Relaxed surfaces of HfV2O6 (C2/m)

Miller indices refer to the conventional cell with roughly a = 10.5 Å, b = 3.4 Å, c = 7.2 Å, beta = 96.2°. A slab's termination, or an adsorbate's site, needn't be the most stable one. Unless it was free, the lattice is the bulk crystal's, which may come from another functional.

A (001) slab with NH3 added as an adsorbate (H3Hf6NO36V12), relaxed in r2SCAN+U with the first 18 atoms held:
58
Lattice="-5.0778 5.1648 0 -5.0778 -5.1648 0 0 0 27.6142" pbc="T T F"
O -6.79 -1.928 6.148
O -3.405 -1.928 6.148
O -5.098 3.236 6.146
V -5.191 -2.253 6.8
V -6.884 2.912 6.799
V -3.499 2.912 6.799
O -5.059 -3.799 7.535
O -6.751 1.365 7.534
O -3.367 1.366 7.535
O -8.475 -0.983 8.16
O -5.089 -0.983 8.161
O -1.704 -0.983 8.16
Hf -6.782 0.007 9.029
Hf -3.396 0.007 9.031
Hf -0.011 0.007 9.031
O -8.469 0.902 9.898
O -5.085 0.902 9.898
O -1.699 0.902 9.898
O -6.758 -1.466 10.497
O -3.384 -1.484 10.539
O -5.114 3.686 10.528
V -3.391 -2.958 11.329
V -6.764 -2.938 11.287
V -5.099 2.208 11.312
O -3.388 1.602 11.814
O -5.073 -3.606 11.851
O -6.794 1.508 11.855
O -6.771 -2.546 13.196
O -5.088 2.52 13.269
O -3.394 -2.592 13.356
V -5.132 -3.264 13.804
V -6.771 1.785 13.797
V -3.35 1.939 13.769
O -3.289 0.367 14.369
O -5.15 -4.798 14.477
O -6.791 0.331 14.608
O -5.193 -2.009 15.249
O -6.722 3.051 15.208
O -3.331 3.157 15.251
Hf -3.388 -1.155 15.726
Hf -5.055 4.039 15.938
Hf -6.762 -0.879 16.377
O -4.806 -0.007 16.699
O -1.736 -0.133 16.807
O -8.666 -0.019 16.832
O -3.414 -2.434 17.441
O -6.82 -2.411 17.644
O -5.092 2.782 17.597
V -4.891 1.172 18.095
O -6.692 0.478 18.198
V -1.657 1.092 18.164
V -8.468 1.254 18.189
O -5.144 -4.346 18.891
O -3.361 0.802 18.946
H -2.835 -2.115 20.077
N -8.111 2.059 20.184
H -3.889 -3.208 20.717
H -7.346 1.63 20.691
